Relaxed structures from a DFT study of interstitial H in amorphous InGaZnO4

They can include metastable forms and reference structures, such as a clean host or a free molecule. Learned potentials proposed many of the starting structures, and made any amorphous part.

A periodic cell (24 Ga, 1 H, 24 In, 96 O and 24 Zn atoms, charge -1), relaxed in HSE06:
169
Lattice="12.9229 0 0 0 12.9229 0 0 0 12.9229" pbc="T T T"
Ga 11.167 1.947 0.017
O 1.843 6.821 0.005
O 5.804 0.724 0.1
O 9.667 2.97 0.086
O 8.513 8.352 0.061
Ga 12.737 10.758 0.12
Ga 6.98 5.041 0.203
In 3.804 0.433 0.642
O 1.582 3.982 0.655
O 8.758 5.558 0.682
O 11.288 9.828 0.656
O 10.812 0.178 0.822
Ga 9.687 7.119 0.924
O 6.406 10.428 0.986
Ga 3.357 4.151 1.218
In 6.803 8.395 1.27
O 3.4 11.003 1.308
O 4.727 8.067 1.372
O 8.028 12.808 1.44
O 0.339 11.744 1.514
Ga 0.069 0.656 1.571
O 12.031 2.326 1.67
O 6.877 3.827 1.654
O 2.003 0.842 1.835
Zn 6.58 1.056 1.866
In 9.153 3.915 1.911
In 12.795 4.34 1.909
Ga 1.789 6.897 1.868
Ga 5.114 11.023 2.095
Ga 9.632 12.834 2.239
O 3.196 5.777 2.261
O 10.406 7.666 2.495
Zn 2.046 11.743 2.464
O 4.918 12.812 2.472
Zn 10.939 9.573 2.562
O 2.245 8.487 2.702
O 3.629 3.219 2.797
O 0.371 6.235 2.818
O 10.928 4.482 2.879
O 7.19 7.282 2.9
Ga 4.057 8.376 3.022
O 10.261 11.392 3.191
O 9.564 1.412 3.356
O 12.684 0.66 3.51
Ga 6.696 3.687 3.535
O 4.931 9.93 3.532
In 2.031 2.083 3.584
O 6.473 1.832 3.67
Zn 11.093 6.321 3.722
In 11.412 2.35 3.8
O 0.482 3.419 3.802
O 8.441 4.191 3.857
Zn 3.788 4.908 3.91
O 12.293 9.756 4.071
Zn 1.334 9.334 4.206
O 1.69 11.256 4.227
Zn 4.958 0.684 4.311
O 5.671 4.945 4.305
Ga 6.279 6.691 4.326
O 4.527 7.394 4.486
In 12.451 11.856 4.569
O 7.992 9.815 4.732
Zn 8.139 1.339 4.751
Zn 0.977 6.194 4.77
Zn 9.216 11.278 4.824
O 3.147 1.062 4.906
Zn 6.057 10.239 5.067
O 12.151 5.668 5.376
O 10.264 7.599 5.375
O 2.682 5.304 5.486
Zn 9.206 3.947 5.621
O 1.503 7.927 5.586
Ga 8.575 8.333 5.629
Zn 11.572 8.959 5.633
O 5.058 12.077 5.556
O 10.921 2.894 5.768
O 8.104 12.603 5.836
H 0.847 2.432 5.92
Zn 12.689 3.846 5.893
O 7.126 7.206 5.875
In 2.789 12.158 5.915
O 7.749 2.74 6.015
Zn 3.347 7.339 5.994
O 10.826 11.768 6.007
O 0.633 12.596 6.341
O 2.602 10.278 6.735
Zn 10.975 6.221 6.804
Zn 6.421 12.141 6.926
O 5.952 9.926 6.988
Ga 3.09 4.526 7.108
Zn 1.234 9.063 7.228
O 4.809 3.938 7.341
O 12.291 9.612 7.274
O 9.65 4.882 7.36
O 8.701 8.767 7.445
In 1.085 1.533 7.501
In 9.355 12.473 7.552
Ga 7.622 2.268 7.73
O 4.144 7.819 7.74
Zn 4.168 9.92 7.685
In 12.321 11.705 7.747
O 2.956 0.432 7.808
In 6.632 8.137 7.83
O 12.623 3.86 7.911
O 6.19 1.105 7.956
O 2.387 3.094 8.051
O 9.279 1.522 8.168
In 10.883 2.837 8.17
O 2.253 5.741 8.242
In 4.275 2.08 8.361
O 11.351 7.229 8.36
O 12.177 0.992 8.481
In 10.409 9.127 8.585
O 7.57 11.887 8.644
Zn 5.875 4.692 8.764
Ga 8.595 5.233 8.827
O 6.984 6.297 8.811
O 10.504 11.264 8.771
O 7.59 3.651 8.953
Ga 2.98 7.212 9.034
Zn 1.001 4.486 9.135
O 1.425 8.291 9.136
O 4.011 10.792 9.402
O 0.833 11.671 9.403
Ga 12.681 7.48 9.57
Ga 6.436 0.069 9.728
In 2.883 12.541 9.812
O 6.341 8.79 9.915
O 4.71 0.831 10.082
O 4.752 3.609 10.067
O 10.321 3.717 10.07
Zn 8.091 10.684 10.13
O 1.584 1.339 10.233
O 9.055 8.992 10.244
O 11.899 8.996 10.321
O 9.053 6.027 10.42
Zn 0.621 10.039 10.352
In 12.646 0.398 10.481
O 12.858 5.925 10.49
O 3.768 6.545 10.547
Ga 5.198 10.072 10.58
O 7.384 1.252 10.754
In 7.653 7.473 10.946
In 8.772 2.713 11.031
O 1.894 4.288 10.953
Ga 3.708 4.739 10.997
O 6.371 11.458 10.981
O 10.591 1.107 11.233
In 10.835 5.386 11.326
In 5.619 2.25 11.595
O 11.954 11.631 11.584
O 7.061 3.784 11.805
O 4.095 9.261 11.825
In 10.312 9.17 11.894
O 9.004 11.211 11.874
O 3.001 12.225 11.921
In 1.733 2.411 12.014
Ga 0.876 5.437 12.145
Ga 10.317 12.386 12.069
O 1.22 9.908 12.21
O 10.848 7.169 12.41
O 0.048 1.307 12.517
O 6.367 6.73 12.487
Ga 2.923 10.486 12.529
In 4.123 7.194 12.554
O 3.669 2.403 12.741
O 12.212 4.673 12.749
O 4.275 5.011 12.741
Zn 7.221 11.883 12.816

A periodic cell (24 Ga, 24 In, 96 O and 24 Zn atoms), relaxed in r2SCAN:
168
Lattice="12.9229 0 0 0 12.9229 0 0 0 12.9229" pbc="T T T"
Ga 11.196 1.976 0.039
O 5.803 0.717 0.119
O 9.731 3.05 0.066
O 8.521 8.351 0.077
Ga 7.002 5.023 0.215
Ga 12.728 10.73 0.167
In 3.797 0.434 0.677
O 1.583 3.968 0.666
O 8.779 5.553 0.702
O 11.263 9.825 0.712
O 10.849 0.213 0.884
Ga 9.697 7.127 0.944
O 6.427 10.459 1.032
Ga 3.369 4.134 1.2
In 6.814 8.408 1.297
O 3.404 11.043 1.325
O 4.733 8.089 1.394
O 8.053 12.87 1.426
Ga 0.067 0.633 1.592
O 0.341 11.715 1.566
O 12.093 2.35 1.705
O 6.901 3.793 1.672
O 1.996 0.832 1.866
Zn 6.585 1.103 1.877
In 9.174 3.906 1.943
In 12.816 4.346 1.943
Ga 1.796 6.905 1.864
Ga 5.125 11.054 2.129
O 3.22 5.788 2.221
Ga 9.631 12.862 2.279
O 10.413 7.665 2.523
Zn 2.053 11.722 2.514
O 4.93 12.844 2.514
Zn 10.934 9.571 2.603
O 2.221 8.503 2.71
O 3.622 3.226 2.8
O 0.404 6.209 2.848
O 10.964 4.468 2.948
O 7.234 7.288 2.929
Ga 4.041 8.405 3.032
O 10.288 11.43 3.24
O 9.551 1.462 3.378
O 12.702 0.68 3.532
In 2.047 2.07 3.605
Ga 6.71 3.7 3.566
O 4.868 9.973 3.569
O 6.487 1.843 3.7
In 11.414 2.348 3.846
Zn 11.072 6.341 3.752
O 8.45 4.255 3.887
Zn 3.788 4.941 3.883
O 0.489 3.378 4.087
O 12.289 9.744 4.084
Zn 1.331 9.353 4.236
O 5.661 4.954 4.311
Ga 6.286 6.698 4.333
O 1.648 11.286 4.286
Zn 4.977 0.699 4.351
O 4.536 7.412 4.481
In 12.414 11.865 4.56
O 7.945 9.851 4.716
Zn 8.129 1.337 4.788
Zn 0.99 6.247 4.786
Zn 9.196 11.288 4.85
O 3.174 1.105 4.965
Zn 6.016 10.266 5.083
O 12.137 5.78 5.408
O 10.22 7.644 5.372
O 2.701 5.371 5.46
Zn 9.202 3.986 5.637
O 1.528 7.957 5.607
Ga 8.527 8.376 5.63
O 5.051 12.092 5.586
Zn 11.534 8.997 5.653
O 10.938 2.917 5.83
Zn 12.648 3.97 5.88
O 7.112 7.208 5.901
O 8.104 12.61 5.867
O 7.758 2.768 6.026
Zn 3.377 7.369 5.991
O 10.832 11.752 6.027
In 2.763 12.212 5.968
O 0.62 12.81 6.39
Zn 10.88 6.322 6.785
O 2.539 10.327 6.798
Ga 3.164 4.556 7.048
O 5.921 9.934 7.002
Zn 6.415 12.109 6.955
O 4.886 4.011 7.349
Zn 1.22 9.049 7.256
O 12.284 9.616 7.29
O 9.688 4.879 7.379
O 8.676 8.814 7.447
In 9.342 12.459 7.605
Ga 7.619 2.279 7.74
O 2.488 2.976 7.661
O 4.139 7.814 7.748
Zn 4.135 9.931 7.686
In 12.324 11.72 7.739
In 1.087 1.495 7.835
O 12.826 3.573 7.82
O 2.994 0.369 7.875
O 6.206 1.093 7.949
In 6.608 8.137 7.854
In 10.883 2.809 8.135
O 9.251 1.515 8.211
In 4.321 2.067 8.292
O 2.272 5.666 8.263
O 11.311 7.22 8.388
O 12.062 0.935 8.547
In 10.392 9.145 8.602
O 7.548 11.851 8.671
Zn 5.898 4.718 8.813
O 10.515 11.268 8.817
Ga 8.631 5.221 8.862
O 7.022 6.307 8.86
O 7.611 3.645 8.989
Ga 2.968 7.187 9.031
Zn 0.908 4.574 9.131
O 1.406 8.255 9.143
O 3.976 10.732 9.436
O 0.817 11.67 9.433
Ga 12.646 7.472 9.599
Ga 6.426 0.048 9.749
In 2.904 12.505 9.844
O 6.332 8.783 9.939
O 4.739 3.587 10.042
O 10.375 3.705 10.034
O 4.709 0.828 10.09
O 1.51 1.379 10.121
Zn 8.055 10.654 10.17
O 9.044 8.979 10.262
O 11.899 8.997 10.346
Zn 0.628 10.027 10.368
In 12.58 0.341 10.527
O 12.846 5.871 10.455
O 9.053 5.985 10.477
O 3.777 6.545 10.547
Ga 5.182 10.047 10.614
O 7.388 1.22 10.777
O 1.885 4.271 10.923
In 8.798 2.682 10.997
Ga 3.707 4.735 10.969
In 7.647 7.452 10.963
O 6.343 11.449 11.016
O 10.553 1.097 11.289
In 10.799 5.341 11.409
In 5.622 2.247 11.595
O 11.901 11.596 11.647
O 7.082 3.774 11.806
In 10.307 9.185 11.917
O 4.08 9.258 11.872
O 8.973 11.2 11.92
O 2.924 12.25 11.945
In 1.727 2.398 11.979
Ga 0.883 5.417 12.147
O 1.206 9.889 12.235
Ga 10.274 12.385 12.153
O 10.878 7.171 12.436
O 0.057 1.285 12.514
O 6.368 6.716 12.523
In 4.132 7.18 12.577
Ga 2.903 10.493 12.556
O 3.655 2.393 12.733
O 4.28 4.987 12.719
O 12.227 4.654 12.772
Zn 7.196 11.916 12.833
O 1.831 6.82 12.918

A periodic cell (24 Ga, 1 H, 24 In, 96 O and 24 Zn atoms, charge +1), relaxed in r2SCAN:
169
Lattice="12.9229 0 0 0 12.9229 0 0 0 12.9229" pbc="T T T"
Ga 11.137 1.925 0.024
O 9.635 2.975 0.014
O 8.492 8.334 0.049
O 5.776 0.671 0.158
Ga 6.916 5.066 0.206
Ga 12.696 10.817 0.281
O 1.564 3.992 0.636
O 8.72 5.534 0.625
In 3.758 0.434 0.698
O 11.229 9.874 0.731
O 10.776 0.172 0.819
Ga 9.637 7.1 0.952
O 6.401 10.424 1.004
Ga 3.337 4.169 1.193
In 6.769 8.384 1.244
O 4.686 8.118 1.294
O 3.39 11.082 1.289
O 8.02 12.782 1.462
O 6.831 3.784 1.59
Ga 0.122 0.741 1.652
O 11.997 2.339 1.658
O 0.309 11.812 1.663
Ga 1.751 6.966 1.796
O 2.023 0.907 1.938
Zn 6.574 1.014 1.907
In 9.135 3.902 1.877
In 12.774 4.371 1.902
Ga 5.108 11.027 2.1
O 3.184 5.849 2.153
Ga 9.625 12.841 2.258
O 10.332 7.673 2.528
Zn 2.083 11.789 2.526
O 4.921 12.803 2.532
O 2.216 8.544 2.646
Zn 10.901 9.554 2.62
O 3.618 3.29 2.805
O 0.327 6.307 2.754
O 7.206 7.162 2.797
O 10.894 4.512 2.883
Ga 4.03 8.383 2.958
O 10.278 11.425 3.239
O 9.556 1.428 3.377
Ga 6.661 3.669 3.496
O 4.851 9.947 3.538
O 12.72 0.765 3.591
O 6.502 1.814 3.695
Zn 11.09 6.37 3.72
In 2.048 2.183 3.75
In 11.382 2.412 3.806
O 0.427 3.478 3.779
O 8.412 4.172 3.831
Zn 3.82 5.047 3.803
O 12.306 9.776 4.044
Zn 1.325 9.392 4.165
O 5.671 4.927 4.314
Ga 6.333 6.665 4.284
O 1.696 11.314 4.285
Zn 5.052 0.607 4.356
O 4.581 7.383 4.382
In 12.43 11.892 4.506
Zn 0.942 6.367 4.671
O 7.915 9.818 4.742
Zn 8.151 1.341 4.79
Zn 9.158 11.267 4.815
O 3.298 1.132 4.974
Zn 5.978 10.199 5.07
O 2.669 5.51 5.331
O 12.162 5.749 5.367
O 10.269 7.755 5.397
O 1.595 8.019 5.523
Zn 9.207 3.999 5.586
O 5.068 12.056 5.649
Ga 8.534 8.364 5.678
Zn 11.429 9.278 5.672
O 10.987 2.954 5.825
Zn 12.754 3.94 5.819
O 7.131 7.161 5.871
Zn 3.419 7.356 5.893
O 8.149 12.601 5.894
O 10.859 11.518 6.001
In 2.765 12.242 5.964
H 3.981 2.491 6.068
O 7.79 2.76 6.051
O 1.539 2.959 6.146
O 0.615 12.758 6.358
O 4.217 3.187 6.741
Ga 2.685 4.293 6.683
Zn 10.958 6.381 6.736
O 2.492 10.431 6.927
O 5.899 9.857 6.99
Zn 6.47 11.989 6.981
Zn 1.253 9.005 7.201
O 9.702 4.929 7.298
O 12.319 9.558 7.357
O 8.629 8.733 7.506
In 9.395 12.423 7.617
In 0.972 1.581 7.672
O 4.162 7.721 7.665
Zn 4.115 9.902 7.679
In 12.384 11.66 7.738
Ga 7.675 2.259 7.754
In 6.543 8.045 7.848
O 2.908 0.63 7.881
O 6.281 1.073 8.027
O 12.808 3.562 8.014
In 10.875 2.831 8.111
O 9.284 1.481 8.25
O 2.435 5.191 8.266
O 11.272 7.155 8.431
O 12.032 0.888 8.468
In 4.44 1.971 8.451
In 10.396 9.097 8.593
O 7.584 11.819 8.681
Ga 8.671 5.299 8.759
Ga 3.008 6.898 8.841
O 10.555 11.226 8.821
O 6.996 6.257 8.935
O 1.455 7.916 8.87
O 7.761 3.628 9.015
Zn 0.788 4.608 9.263
O 4.091 10.891 9.352
Ga 12.697 7.487 9.531
O 0.826 11.722 9.456
Ga 6.483 0.008 9.796
In 2.846 12.54 9.825
O 4.702 3.56 9.932
Zn 6.315 4.678 9.873
O 6.348 8.815 9.923
O 10.465 3.687 10.047
O 1.499 1.474 10.08
Zn 8.039 10.569 10.146
O 4.735 0.771 10.168
O 9.088 8.944 10.27
O 11.924 8.961 10.34
O 9.045 5.956 10.442
O 3.794 6.464 10.444
In 12.571 0.434 10.478
O 12.84 5.925 10.492
Ga 5.168 10.078 10.577
Zn 0.354 10.264 10.559
O 7.378 1.253 10.825
In 8.872 2.637 10.899
O 1.846 4.268 10.941
Ga 3.645 4.686 10.931
In 7.679 7.477 10.958
O 6.376 11.432 11.038
O 10.554 1.063 11.228
In 10.808 5.374 11.367
O 6.904 3.917 11.649
O 11.957 11.611 11.636
In 5.602 2.184 11.681
O 4 9.286 11.771
In 10.323 9.156 11.943
O 8.985 11.152 11.884
O 2.863 12.281 11.927
In 1.693 2.401 11.993
Ga 10.278 12.344 12.091
Ga 0.862 5.429 12.166
O 1.141 9.933 12.33
O 6.315 6.734 12.445
O 0.039 1.28 12.511
In 4.072 7.197 12.477
O 10.855 7.159 12.474
Ga 2.859 10.517 12.529
O 3.644 2.384 12.707
O 12.198 4.651 12.75
O 4.248 4.979 12.667
Zn 7.239 11.843 12.845
O 1.823 6.858 12.854

A periodic cell (24 Ga, 1 H, 24 In, 96 O and 24 Zn atoms, charge +1), relaxed in HSE06:
169
Lattice="12.9229 0 0 0 12.9229 0 0 0 12.9229" pbc="T T T"
Ga 11.132 1.911 0.031
O 9.633 2.964 0.031
O 8.486 8.331 0.052
O 5.749 0.697 0.161
Ga 6.933 5.065 0.195
Ga 12.711 10.805 0.26
O 1.555 3.996 0.637
O 8.728 5.539 0.626
In 3.749 0.438 0.688
O 11.25 9.859 0.705
O 10.784 0.16 0.823
Ga 9.643 7.106 0.942
O 6.407 10.416 1.03
Ga 3.322 4.19 1.193
O 4.704 8.091 1.289
In 6.776 8.384 1.252
O 3.39 11.082 1.285
O 8.03 12.807 1.427
O 6.851 3.805 1.588
O 0.335 11.811 1.62
Ga 0.112 0.727 1.651
O 11.997 2.327 1.657
Ga 1.748 6.957 1.798
O 2.017 0.908 1.939
Zn 6.57 1.002 1.901
In 9.145 3.921 1.87
In 12.777 4.345 1.901
Ga 5.097 11.023 2.101
O 3.183 5.854 2.158
Ga 9.621 12.823 2.252
O 10.358 7.661 2.511
Zn 2.08 11.794 2.522
O 4.914 12.797 2.524
O 2.222 8.53 2.645
Zn 10.901 9.559 2.604
O 3.61 3.305 2.795
O 0.339 6.278 2.758
O 7.215 7.199 2.817
O 10.906 4.49 2.872
Ga 4.036 8.367 2.946
O 10.209 11.376 3.205
O 9.568 1.379 3.4
Ga 6.68 3.665 3.486
O 4.847 9.932 3.529
O 12.672 0.723 3.57
O 6.495 1.815 3.688
In 2.069 2.187 3.723
Zn 11.134 6.354 3.684
In 11.375 2.383 3.802
O 0.426 3.429 3.771
O 8.436 4.128 3.821
Zn 3.838 5.056 3.805
O 12.313 9.805 4.042
Zn 1.326 9.395 4.156
Zn 5.036 0.607 4.348
O 5.697 4.931 4.293
Ga 6.34 6.674 4.289
O 1.708 11.323 4.288
O 4.583 7.373 4.373
In 12.464 11.893 4.548
Zn 0.95 6.368 4.689
Zn 8.146 1.345 4.79
O 7.898 9.825 4.777
Zn 9.145 11.273 4.806
O 3.278 1.136 4.972
Zn 5.959 10.192 5.077
O 2.677 5.501 5.337
O 12.164 5.749 5.363
O 10.264 7.794 5.412
O 1.603 8.026 5.521
Zn 9.214 3.98 5.596
Ga 8.527 8.375 5.695
Zn 11.421 9.319 5.672
O 5.058 12.062 5.653
O 10.991 2.938 5.817
Zn 12.737 3.925 5.808
O 7.124 7.172 5.879
Zn 3.425 7.354 5.89
O 8.15 12.601 5.903
O 10.867 11.525 5.987
In 2.766 12.246 5.97
H 3.95 2.483 6.087
O 7.787 2.759 6.056
O 1.522 2.972 6.18
O 0.617 12.756 6.375
Ga 2.678 4.295 6.695
Zn 10.943 6.397 6.72
O 4.194 3.174 6.756
O 2.506 10.442 6.923
O 5.889 9.855 7.002
Zn 6.469 11.991 6.979
Zn 1.256 9.021 7.196
O 9.7 4.94 7.3
O 12.327 9.587 7.356
O 8.623 8.728 7.525
In 9.385 12.425 7.609
In 0.969 1.58 7.681
O 4.151 7.72 7.671
Zn 4.11 9.903 7.707
Ga 7.679 2.262 7.758
In 12.377 11.669 7.753
O 2.902 0.645 7.898
In 6.547 8.053 7.857
O 6.282 1.088 8.037
O 12.792 3.54 8.044
In 10.876 2.82 8.135
O 9.294 1.481 8.22
O 2.423 5.203 8.268
O 11.286 7.183 8.41
O 12.043 0.882 8.485
In 4.444 1.968 8.458
In 10.391 9.097 8.594
O 7.584 11.835 8.688
Ga 8.663 5.3 8.755
Ga 3 6.904 8.847
O 10.538 11.221 8.789
O 6.995 6.26 8.935
O 1.451 7.923 8.871
O 7.762 3.632 9.009
Zn 0.782 4.613 9.263
O 4.08 10.888 9.381
Ga 12.694 7.499 9.525
O 0.829 11.731 9.455
Ga 6.491 0.016 9.807
In 2.847 12.546 9.832
O 4.687 3.565 9.933
Zn 6.312 4.669 9.866
O 6.354 8.814 9.929
O 1.501 1.469 10.099
O 10.442 3.68 10.063
Zn 8.05 10.578 10.145
O 4.742 0.772 10.164
O 9.092 8.946 10.274
O 11.921 8.97 10.334
O 9.052 5.965 10.43
In 12.583 0.44 10.488
O 12.831 5.936 10.486
O 3.776 6.463 10.451
Zn 0.362 10.263 10.547
Ga 5.18 10.08 10.585
O 7.373 1.274 10.822
In 8.863 2.644 10.932
O 1.832 4.274 10.95
Ga 3.63 4.685 10.934
In 7.687 7.477 10.954
O 6.387 11.433 11.041
O 10.556 1.061 11.24
In 10.813 5.381 11.353
O 6.897 3.907 11.649
O 11.973 11.623 11.63
In 5.59 2.184 11.678
O 4.023 9.286 11.787
In 10.323 9.149 11.936
O 9.009 11.148 11.881
O 2.882 12.276 11.925
In 1.684 2.412 11.994
Ga 10.297 12.34 12.093
Ga 0.852 5.441 12.165
O 1.159 9.935 12.309
O 6.326 6.72 12.428
O 0.035 1.297 12.506
In 4.082 7.193 12.471
O 10.838 7.161 12.451
Ga 2.871 10.516 12.525
O 3.626 2.379 12.69
O 4.231 4.984 12.665
O 12.191 4.681 12.756
O 1.823 6.852 12.861
Zn 7.261 11.809 12.854

A periodic cell (24 Ga, 1 H, 24 In, 96 O and 24 Zn atoms, charge +1), relaxed in r2SCAN:
169
Lattice="12.9229 0 0 0 12.9229 0 0 0 12.9229" pbc="T T T"
O 5.829 0.708 0.1
Ga 11.215 1.965 0.072
O 8.508 8.352 0.078
O 9.679 2.924 0.182
Ga 6.996 5.03 0.24
Ga 12.73 10.779 0.288
In 3.822 0.413 0.617
O 1.575 4.009 0.629
O 8.822 5.514 0.643
O 11.25 9.861 0.746
O 10.892 0.196 0.893
Ga 9.661 7.122 0.97
O 6.451 10.452 1.013
Ga 3.364 4.169 1.168
O 4.682 8.146 1.307
In 6.772 8.399 1.261
O 3.432 11.06 1.276
O 8.081 12.865 1.43
Ga 0.122 0.695 1.646
O 12.099 2.367 1.726
O 6.915 3.818 1.709
O 0.319 11.764 1.692
O 2.052 0.829 1.834
In 12.764 4.409 1.835
Ga 1.777 6.941 1.847
Zn 6.6 1.094 1.86
In 9.165 3.908 1.978
Ga 5.147 11.052 2.101
O 3.21 5.825 2.171
Ga 9.661 12.878 2.28
O 10.384 7.66 2.547
Zn 2.111 11.72 2.5
O 4.954 12.835 2.496
Zn 10.929 9.563 2.635
O 2.224 8.526 2.703
O 3.712 3.269 2.75
O 0.365 6.26 2.828
O 7.219 7.157 2.793
O 10.986 4.468 2.984
Ga 4.049 8.399 2.979
O 10.341 11.464 3.256
O 9.605 1.463 3.402
O 4.908 9.949 3.528
O 12.815 0.805 3.614
In 2.248 2.007 3.576
Ga 6.728 3.67 3.603
O 6.543 1.809 3.694
O 0.726 3.471 3.688
Zn 3.859 5.018 3.809
Zn 11.05 6.328 3.792
In 11.437 2.41 3.88
O 8.473 4.245 3.929
O 12.3 9.768 4.093
H 1.157 4.165 4.209
Zn 1.341 9.409 4.204
Ga 6.34 6.664 4.277
O 1.682 11.323 4.275
Zn 5.108 0.596 4.366
O 5.69 4.923 4.375
O 4.582 7.381 4.397
In 12.433 11.915 4.539
O 8.009 9.802 4.687
Zn 8.174 1.29 4.784
Zn 0.909 6.436 4.775
Zn 9.233 11.264 4.846
O 3.317 1.049 4.948
Zn 6.063 10.203 5.045
O 2.647 5.467 5.303
O 10.301 7.595 5.384
O 12.207 5.678 5.485
O 1.567 8.053 5.597
Ga 8.592 8.336 5.619
O 5.09 12.015 5.606
Zn 9.245 3.946 5.675
Zn 11.575 9.013 5.672
O 7.17 7.181 5.826
O 11.063 2.939 5.871
Zn 3.405 7.34 5.9
O 8.131 12.566 5.869
O 7.8 2.714 6.024
O 10.861 11.726 6.032
In 2.77 12.233 5.961
Zn 12.73 3.978 6.234
O 1.59 3.068 6.356
O 0.631 12.773 6.389
Ga 2.823 4.373 6.788
Zn 10.893 6.27 6.833
O 2.533 10.429 6.91
O 5.944 9.851 6.96
Zn 6.459 11.999 6.966
O 4.483 3.762 7.29
Zn 1.26 9.078 7.282
O 12.3 9.59 7.327
O 9.681 4.82 7.434
O 8.699 8.745 7.439
In 9.383 12.426 7.599
In 0.983 1.573 7.738
Ga 7.625 2.207 7.732
O 4.114 7.753 7.665
Zn 4.159 9.882 7.651
In 12.345 11.694 7.742
In 6.619 8.074 7.811
O 2.917 0.613 7.855
O 6.236 0.997 7.942
O 9.239 1.468 8.242
O 12.717 3.547 8.2
O 2.245 5.437 8.214
In 10.802 2.797 8.282
In 4.421 1.971 8.355
O 11.318 7.196 8.422
O 12.024 0.891 8.528
Zn 5.724 4.645 8.57
In 10.392 9.112 8.609
O 6.868 6.188 8.664
O 7.589 11.805 8.669
Ga 8.48 5.177 8.829
O 10.532 11.233 8.835
O 7.444 3.615 8.891
Ga 2.96 7.024 8.902
O 1.445 8.109 9.023
Zn 0.804 4.679 9.289
O 4.136 10.868 9.329
O 0.84 11.713 9.447
Ga 12.69 7.528 9.58
In 2.883 12.516 9.796
Ga 6.455 12.904 9.763
O 6.311 8.714 9.904
O 4.706 3.541 9.984
O 4.731 0.766 10.108
O 1.516 1.461 10.072
O 10.251 3.712 10.14
Zn 8.136 10.671 10.175
O 9.057 8.979 10.28
O 8.956 6.026 10.392
O 11.896 9.007 10.361
In 12.603 0.417 10.517
O 12.809 5.959 10.522
O 3.771 6.504 10.464
Zn 0.41 10.238 10.545
Ga 5.209 10.043 10.552
O 7.384 1.209 10.761
O 1.882 4.313 10.941
Ga 3.716 4.716 10.934
In 7.643 7.5 11.013
O 6.405 11.401 11.026
In 8.775 2.642 11.146
O 10.586 1.101 11.302
In 10.73 5.418 11.366
In 5.619 2.239 11.579
O 11.992 11.621 11.673
O 7.059 3.765 11.834
O 4.043 9.266 11.762
O 9.037 11.197 11.927
O 2.902 12.244 11.895
In 1.733 2.43 11.962
In 10.309 9.192 11.95
Ga 0.865 5.448 12.157
Ga 10.334 12.382 12.163
O 1.176 9.914 12.326
O 0.085 1.308 12.529
O 6.357 6.716 12.532
In 4.099 7.189 12.501
O 10.852 7.186 12.461
Ga 2.901 10.488 12.516
O 3.664 2.386 12.696
O 12.178 4.646 12.715
O 4.278 4.997 12.678
Zn 7.241 11.901 12.839
O 1.813 6.859 12.903
